Relaxed structures: Fm-3m PaN(111) on Fm-3m SrS(100)

5 cells of PaN(111) on 3 of SrS(100), with [1-21] along [001]; the film is strained by +3.6% and −0.3% in the plane and −2.5% along its normal. The learned potential PET-MAD placed the film on the substrate, for up to three pairs of terminations. DFT then relaxed up to 6 Å on each side of the interface, with the rest of the substrate held and the rest of the film rigid, and the same atoms of each slab alone.

The interface (25 N, 25 Pa, 18 S and 18 Sr atoms), relaxed in r2SCAN+rVV10:
86
Lattice="4.2603 4.2603 0 -8.5205 4.2603 0 0 0 44.8" pbc="T T F"
S 0.004 0.003 7.287
Sr -2.126 2.133 7.333
S -4.257 4.264 7.287
S 0.004 4.264 7.287
Sr -6.387 6.393 7.333
Sr -2.126 6.393 7.333
Sr 0.005 0.004 10.274
S -2.127 2.134 10.29
S 2.133 2.134 10.29
Sr -4.255 4.264 10.274
Sr 0.005 4.264 10.274
S -2.127 6.395 10.29
S 0 0 13.296
Sr -2.13 2.13 13.296
Sr 2.13 2.13 13.296
S -4.26 4.26 13.296
S 0 4.26 13.296
Sr -2.13 6.39 13.296
Sr 0 0 16.309
S -2.13 2.13 16.309
S 2.13 2.13 16.309
Sr -4.26 4.26 16.309
Sr 0 4.26 16.309
S -2.13 6.39 16.309
Sr -2.157 2.11 19.322
S -0.004 4.219 19.291
S -4.3 4.253 19.29
Sr -6.424 6.354 19.29
Sr -2.149 6.361 19.322
S -4.296 8.482 19.351
Sr -4.29 4.198 22.229
Sr -0.059 4.227 22.229
S -2.176 2.102 22.344
S -2.154 6.341 22.342
Sr -4.349 8.428 22.307
S -6.473 6.303 22.912
Pa -2.198 2.808 25.245
Pa -1.448 6.319 25.246
Pa 1.286 3.79 25.41
Pa -4.727 5.54 25.409
Pa -8.075 4.699 25.551
N -0.2 2.417 26.741
N -6.097 4.052 26.743
N -2.738 4.88 26.695
N 0.625 5.775 26.695
N -5.279 7.492 26.766
Pa -4.166 3.477 28.116
Pa -0.777 4.348 28.116
Pa -1.624 0.946 28.167
Pa -6.72 6.054 28.174
Pa -3.308 6.89 28.167
N -2.194 2.92 29.544
N -1.331 6.317 29.545
N 1.206 3.77 29.551
N -8.161 4.611 29.559
N -4.741 5.455 29.551
Pa -0.215 2.329 30.961
Pa -6.18 4.033 30.961
Pa -2.771 4.885 30.961
Pa 0.637 5.737 30.961
Pa -5.328 7.441 30.961
N -1.634 0.909 32.349
N -4.19 3.465 32.349
N -0.782 4.317 32.349
N -6.746 6.021 32.349
N -3.338 6.873 32.349
Pa -2.213 2.876 33.767
Pa 1.195 3.728 33.767
Pa -8.177 4.58 33.767
Pa -4.769 5.432 33.767
Pa -1.361 6.284 33.767
N -0.237 2.308 35.064
N -6.201 4.012 35.064
N -2.793 4.864 35.064
N 0.615 5.716 35.064
N -5.349 7.42 35.064
Pa -1.638 0.898 36.696
Pa -4.194 3.454 36.696
Pa -0.786 4.306 36.696
Pa -6.75 6.011 36.696
Pa -3.342 6.863 36.696
N -2.216 2.882 37.53
N 1.192 3.734 37.53
N -8.18 4.586 37.53
N -4.772 5.438 37.53
N -1.364 6.29 37.53

The strained slab of Fm-3m PaN(111) alone (25 N and 25 Pa atoms), relaxed in r2SCAN+rVV10:
50
Lattice="4.2603 4.2603 0 -8.5205 4.2603 0 0 0 25.6" pbc="T T F"
Pa -2.282 2.824 6.687
Pa 1.126 3.675 6.687
Pa -8.246 4.528 6.687
Pa -4.838 5.38 6.687
Pa -1.43 6.232 6.687
N -0.285 2.27 8
N 3.123 3.122 8.001
N -6.25 3.974 8
N -2.841 4.826 8
N 0.567 5.679 8
Pa 1.693 1.693 9.436
Pa -4.272 3.397 9.437
Pa -0.863 4.249 9.437
Pa 2.545 5.101 9.437
Pa -3.419 6.805 9.437
N 0.259 0.261 10.832
N -2.297 2.817 10.832
N 1.111 3.669 10.832
N -4.853 5.373 10.832
N -1.445 6.225 10.832
Pa -0.321 2.235 12.244
Pa 3.087 3.087 12.244
Pa -6.286 3.939 12.244
Pa -2.878 4.791 12.244
Pa 0.531 5.643 12.244
N 1.668 1.668 13.633
N -4.296 3.372 13.633
N -0.888 4.224 13.633
N 2.52 5.076 13.633
N -3.444 6.78 13.633
Pa -2.319 2.782 15.051
Pa 1.089 3.634 15.051
Pa -8.283 4.486 15.051
Pa -4.875 5.338 15.051
Pa -1.467 6.19 15.051
N -0.343 2.214 16.347
N 3.065 3.066 16.347
N -6.308 3.918 16.347
N -2.899 4.771 16.347
N 0.509 5.623 16.347
Pa -4.3 3.361 17.98
Pa -0.892 4.213 17.98
Pa 2.516 5.065 17.98
Pa -6.856 5.917 17.98
Pa -3.448 6.769 17.98
N -2.322 2.788 18.814
N 1.086 3.64 18.814
N -8.286 4.492 18.814
N -4.878 5.344 18.814
N -1.47 6.197 18.814

The interface (25 N, 25 Pa, 18 S and 18 Sr atoms), relaxed in r2SCAN+rVV10:
86
Lattice="4.2603 4.2603 0 -8.5205 4.2603 0 0 0 43.2" pbc="T T F"
S 0.004 0.003 6.759
Sr -2.126 2.133 6.805
S -4.257 4.264 6.759
S 0.004 4.264 6.759
Sr -6.387 6.393 6.805
Sr -2.126 6.393 6.805
Sr 0.005 0.004 9.747
Sr -4.255 4.264 9.747
Sr 0.005 4.264 9.747
S -2.127 2.134 9.762
S 2.133 2.134 9.762
S -2.127 6.395 9.762
S 0 0 12.769
Sr -2.13 2.13 12.769
Sr 2.13 2.13 12.769
S -4.26 4.26 12.769
S 0 4.26 12.769
Sr -2.13 6.39 12.769
Sr 0 0 15.781
S -2.13 2.13 15.781
S 2.13 2.13 15.781
Sr -4.26 4.26 15.781
Sr 0 4.26 15.781
S -2.13 6.39 15.781
S -4.259 4.261 18.737
Sr -2.118 2.131 18.793
Sr 2.133 2.141 18.797
S -8.506 4.259 18.815
S 0.002 4.272 18.823
Sr -2.126 6.391 18.79
Sr -4.265 4.25 21.669
S -2.156 2.212 21.753
Sr 4.252 4.263 21.838
S -6.299 6.356 21.773
Sr 0 4.251 21.859
S -2.12 6.41 21.865
N -4.739 3.842 24.253
N -1.289 4.555 24.396
N -4.023 7.307 24.378
N 1.009 2.071 24.63
N 1.987 5.348 24.647
Pa -2.005 6.581 24.861
Pa -5.447 5.766 25.125
Pa -2.829 3.149 25.167
Pa -0.306 0.612 25.526
Pa 0.537 4.026 25.542
N -3.426 5.176 26.581
N -6.72 4.273 26.663
N -0.066 6.133 26.675
N -0.956 2.636 26.811
N 2.574 3.369 26.803
Pa -4.848 3.749 28.101
Pa -2.307 1.197 28.223
Pa 1.128 2.022 28.22
Pa -1.47 4.625 28.163
Pa -3.967 7.121 28.156
N -0.314 0.608 29.575
N -2.871 3.164 29.575
N 0.538 4.016 29.575
N -5.427 5.721 29.575
N -2.018 6.573 29.575
Pa -0.884 2.596 30.963
Pa 2.524 3.448 30.963
Pa -6.848 4.3 30.963
Pa -3.44 5.152 30.963
Pa -0.032 6.004 30.963
N -2.326 1.165 32.323
N 1.082 2.017 32.323
N -4.883 3.721 32.323
N -1.474 4.573 32.323
N -4.03 7.129 32.323
Pa -0.335 0.589 33.763
Pa -2.891 3.145 33.763
Pa 0.517 3.997 33.763
Pa -5.448 5.701 33.763
Pa -2.039 6.553 33.763
N -0.928 2.565 35.217
N 2.48 3.417 35.217
N -6.892 4.269 35.217
N -3.484 5.121 35.217
N -0.076 5.973 35.217
Pa 1.07 1.999 36.429
Pa -4.894 3.703 36.429
Pa -1.486 4.555 36.429
Pa 1.922 5.407 36.429
Pa -4.042 7.111 36.429

The strained slab of Fm-3m PaN(111) alone (25 N and 25 Pa atoms), relaxed in r2SCAN+rVV10:
50
Lattice="4.2603 4.2603 0 -8.5205 4.2603 0 0 0 25.6" pbc="T T F"
N -2.266 1.228 6.857
N 1.143 2.08 6.857
N -4.822 3.784 6.857
N -1.413 4.636 6.857
N -3.97 7.193 6.857
Pa -0.297 0.641 7.654
Pa -2.853 3.197 7.654
Pa 0.555 4.049 7.654
Pa -5.409 5.753 7.654
Pa -2.001 6.605 7.654
N -0.858 2.637 9.103
N 2.55 3.489 9.103
N -6.822 4.341 9.103
N -3.414 5.193 9.103
N -0.006 6.045 9.103
Pa -2.286 1.208 10.561
Pa 1.122 2.06 10.561
Pa -4.842 3.764 10.561
Pa -1.434 4.616 10.561
Pa -3.99 7.172 10.561
N -0.309 0.629 11.968
N -2.865 3.185 11.968
N 0.543 4.037 11.968
N -5.421 5.741 11.968
N -2.013 6.593 11.968
Pa -0.878 2.616 13.357
Pa 2.53 3.468 13.357
Pa -6.842 4.32 13.357
Pa -3.434 5.172 13.357
Pa -0.026 6.024 13.357
N -2.321 1.185 14.716
N 1.088 2.038 14.716
N -4.877 3.742 14.716
N -1.469 4.594 14.716
N -4.025 7.15 14.716
Pa -0.329 0.609 16.156
Pa -2.886 3.165 16.156
Pa 0.523 4.017 16.156
Pa -5.442 5.721 16.156
Pa -2.034 6.574 16.156
N -0.922 2.585 17.61
N 2.486 3.437 17.61
N -6.887 4.289 17.61
N -3.478 5.141 17.61
N -0.07 5.993 17.61
Pa -2.332 1.167 18.822
Pa 1.076 2.02 18.822
Pa -4.888 3.724 18.822
Pa -1.48 4.576 18.822
Pa -4.037 7.132 18.822
